Relaxed structures: Fdd2 Sr3As4(010) on P42/mnm SnO2(101)

2 cells of Sr3As4(010) on 3 of SnO2(101), with [001] along [10-1]; the film is strained by −4.1% and −4.2% in the plane and +3.3% along its normal. The learned potential PET-MAD placed the film on the substrate, for up to three pairs of terminations. DFT then relaxed up to 6 Å on each side of the interface, with the rest of the substrate held and the rest of the film rigid, and the same atoms of each slab alone.

The interface (40 As, 84 O, 42 Sn and 30 Sr atoms), relaxed in r2SCAN+rVV10:
196
Lattice="0 5.7317 0 -14.2559 0 0 0 0 56" pbc="T T F"
O -13.379 0.989 7.573
O -8.627 0.989 7.573
O -3.876 0.989 7.573
O -12.761 3.851 7.572
O -8.009 3.851 7.572
O -3.257 3.851 7.572
Sn -12.061 2.227 8.446
Sn -7.309 2.227 8.446
Sn -2.557 2.227 8.446
Sn -14.074 5.092 8.446
Sn -9.322 5.092 8.446
Sn -4.57 5.092 8.446
O -10.97 0.513 9.144
O -6.218 0.513 9.144
O -1.466 0.513 9.144
O -10.415 3.379 9.146
O -5.663 3.379 9.146
O -0.911 3.379 9.146
O -12.801 2.027 10.327
O -8.049 2.027 10.327
O -3.297 2.027 10.327
O -13.335 4.892 10.328
O -8.584 4.892 10.328
O -3.832 4.892 10.328
Sn -11.848 0.357 11.053
Sn -7.097 0.357 11.053
Sn -2.345 0.357 11.053
Sn -9.536 3.222 11.053
Sn -4.784 3.222 11.053
Sn -0.032 3.222 11.053
O -10.431 1.568 11.874
O -5.679 1.568 11.874
O -0.927 1.568 11.874
O -10.956 4.433 11.872
O -6.204 4.433 11.872
O -1.452 4.433 11.872
O -12.803 0.232 12.901
O -8.052 0.232 12.901
O -3.299 0.232 12.901
O -13.332 3.098 12.901
O -8.58 3.098 12.901
O -3.828 3.098 12.901
Sn -9.504 1.436 13.713
Sn -4.752 1.436 13.713
Sn 0 1.436 13.713
Sn -11.88 4.302 13.713
Sn -7.128 4.302 13.713
Sn -2.376 4.302 13.713
O -10.956 2.64 14.525
O -6.204 2.64 14.525
O -1.452 2.64 14.525
O -10.427 5.506 14.525
O -5.676 5.506 14.525
O -0.923 5.506 14.525
O -13.332 1.306 15.558
O -8.58 1.306 15.558
O -3.828 1.306 15.558
O -12.803 4.172 15.558
O -8.052 4.172 15.558
O -3.299 4.172 15.558
Sn -11.88 2.51 16.37
Sn -7.128 2.51 16.37
Sn -2.376 2.51 16.37
Sn -9.504 5.376 16.37
Sn -4.752 5.376 16.37
Sn 0 5.376 16.37
O -10.956 0.848 17.183
O -6.204 0.848 17.183
O -1.452 0.848 17.183
O -10.427 3.714 17.183
O -5.676 3.714 17.183
O -0.923 3.714 17.183
O -12.803 2.38 18.215
O -8.052 2.38 18.215
O -3.299 2.38 18.215
O -13.332 5.246 18.215
O -8.58 5.246 18.215
O -3.828 5.246 18.215
Sn -11.88 0.718 19.027
Sn -7.128 0.718 19.027
Sn -2.376 0.718 19.027
Sn -9.504 3.584 19.027
Sn -4.752 3.584 19.027
Sn 0 3.584 19.027
O -10.427 1.922 19.84
O -5.676 1.922 19.84
O -0.923 1.922 19.84
O -10.956 4.788 19.84
O -6.204 4.788 19.84
O -1.452 4.788 19.84
O -3.295 0.54 20.866
O -12.796 0.612 20.872
O -8.066 0.594 20.9
O -8.592 3.44 20.893
O -3.794 3.423 20.857
O -13.338 3.481 20.871
Sn -4.68 1.764 21.649
Sn -9.496 1.775 21.722
Sn -0.011 1.831 21.659
Sn -2.38 4.602 21.689
Sn -11.875 4.691 21.665
Sn -7.175 4.658 21.686
O -0.952 0.144 22.367
O -5.717 0.158 22.449
O -10.958 2.996 22.411
O -6.13 3.01 22.391
O -10.454 0.157 22.603
O -1.421 3.012 22.595
O -13.284 1.55 23.459
O -12.85 4.445 23.487
O -3.825 1.665 23.574
O -8.025 4.464 23.607
O -3.267 4.552 23.592
O -8.638 1.711 23.746
Sn -0.101 5.617 24.143
Sn -6.817 2.749 24.225
Sn -11.862 2.754 24.192
Sn -4.839 5.689 24.254
Sn -2.295 2.844 24.539
Sn -9.598 5.625 24.493
O -10.645 4.017 25.106
O -6.153 1.151 25.238
O -1.153 1.244 25.159
O -5.67 4.104 25.203
O -0.877 4.21 25.275
O -11.149 1.334 25.419
Sr -9.141 2.638 26.354
Sr -1.646 0.041 27.127
As -2.957 3.102 27.161
As -9.04 5.515 27.266
Sr -5.812 4.744 27.517
Sr -11.95 1.213 27.9
As -13.117 4.158 28.282
As -4.137 1.478 28.404
As -6.558 1.971 28.48
As -10.627 4.069 28.661
As -0.024 0.027 29.797
Sr -1.425 2.942 30.005
Sr -8.549 0.378 30.191
As -7.021 3.422 30.358
Sr -4.931 1.477 31.501
Sr -12.054 4.402 31.52
As -10.906 1.536 31.733
As -3.698 4.36 31.654
As -0.068 2.814 33.079
Sr -8.441 2.854 33.141
As -7.196 5.68 33.079
Sr -1.313 5.72 33.141
As -2.57 2.833 33.18
As -9.698 5.699 33.18
As -6.065 1.514 34.598
As -13.193 4.38 34.598
Sr -11.958 1.529 34.703
Sr -4.83 4.395 34.703
Sr -8.396 0.093 36.188
Sr -1.268 2.959 36.188
As -2.5 0.077 36.302
As -9.628 2.943 36.302
As -13.269 1.391 37.716
As -6.141 4.257 37.716
As -10.765 1.377 37.815
Sr -4.88 1.417 37.752
As -3.638 4.243 37.815
Sr -12.008 4.282 37.752
As -7.274 0.111 39.213
As -0.146 2.977 39.213
Sr -1.371 0.122 39.321
Sr -8.499 2.988 39.321
Sr -12.062 1.554 40.816
Sr -4.934 4.42 40.816
As -3.71 1.544 40.92
As -10.838 4.41 40.92
As -7.196 2.814 42.321
As -0.068 5.68 42.321
As -9.698 2.833 42.422
Sr -1.313 2.854 42.383
Sr -8.441 5.72 42.383
As -2.57 5.699 42.422
As -13.175 1.545 43.795
As -6.048 4.41 43.795
Sr -4.812 1.562 43.931
Sr -11.94 4.428 43.931
Sr -1.294 0.078 45.414
Sr -8.421 2.944 45.414
As -9.586 0.066 45.56
As -2.458 2.932 45.56
Sr -12.082 1.421 46.793
Sr -4.954 4.287 46.793
As -6.083 1.424 46.893
As -13.211 4.29 46.893
As -3.623 1.422 47.163
As -10.751 4.288 47.163
Sr -8.31 0.003 48.44
Sr -1.182 2.869 48.44
As -0.121 0.033 48.453
As -7.249 2.899 48.453

The strained slab of Fdd2 Sr3As4(010) alone (40 As and 30 Sr atoms), relaxed in r2SCAN+rVV10:
70
Lattice="0 5.7317 0 -14.2559 0 0 0 0 34.56" pbc="T T F"
As -9.6 0.01 6.609
Sr -8.537 2.856 6.575
As -2.472 2.875 6.609
Sr -1.409 5.721 6.575
As -6.11 1.388 7.877
As -13.238 4.253 7.877
Sr -11.908 1.392 8.214
As -3.642 1.397 8.156
As -10.77 4.262 8.156
Sr -4.78 4.258 8.214
As -0.147 0.045 9.466
As -7.274 2.911 9.466
Sr -8.45 0.068 9.618
Sr -1.323 2.933 9.617
Sr -4.921 1.549 11.104
Sr -12.049 4.415 11.104
As -10.809 1.537 11.249
As -3.681 4.403 11.249
As -0.027 2.789 12.602
As -7.155 5.655 12.602
Sr -8.4 2.829 12.665
As -2.53 2.808 12.704
As -9.658 5.674 12.704
Sr -1.272 5.695 12.665
As -6.025 1.489 14.122
As -13.153 4.354 14.122
Sr -11.918 1.504 14.227
Sr -4.79 4.37 14.227
Sr -8.356 0.067 15.712
Sr -1.228 2.933 15.712
As -2.46 0.052 15.826
As -9.588 2.918 15.826
As -13.228 1.366 17.24
As -6.1 4.232 17.24
As -10.725 1.352 17.338
Sr -4.84 1.391 17.276
As -3.597 4.218 17.338
Sr -11.968 4.257 17.276
As -7.234 0.086 18.737
As -0.106 2.951 18.737
Sr -1.33 0.097 18.845
Sr -8.458 2.962 18.845
Sr -12.022 1.529 20.34
Sr -4.894 4.394 20.34
As -3.669 1.519 20.444
As -10.797 4.385 20.444
As -7.155 2.789 21.845
As -0.027 5.655 21.845
As -9.658 2.808 21.946
Sr -1.272 2.829 21.907
Sr -8.4 5.695 21.907
As -2.53 5.674 21.946
As -13.135 1.519 23.319
As -6.007 4.385 23.319
Sr -4.771 1.536 23.455
Sr -11.899 4.402 23.455
Sr -1.253 0.053 24.938
Sr -8.381 2.918 24.938
As -9.545 0.041 25.084
As -2.417 2.907 25.084
Sr -12.041 1.396 26.317
Sr -4.913 4.261 26.317
As -6.043 1.399 26.417
As -13.171 4.265 26.417
As -3.583 1.397 26.687
As -10.711 4.262 26.687
As -0.081 0.007 27.977
Sr -1.142 2.844 27.964
As -7.209 2.873 27.977
Sr -8.27 5.71 27.964
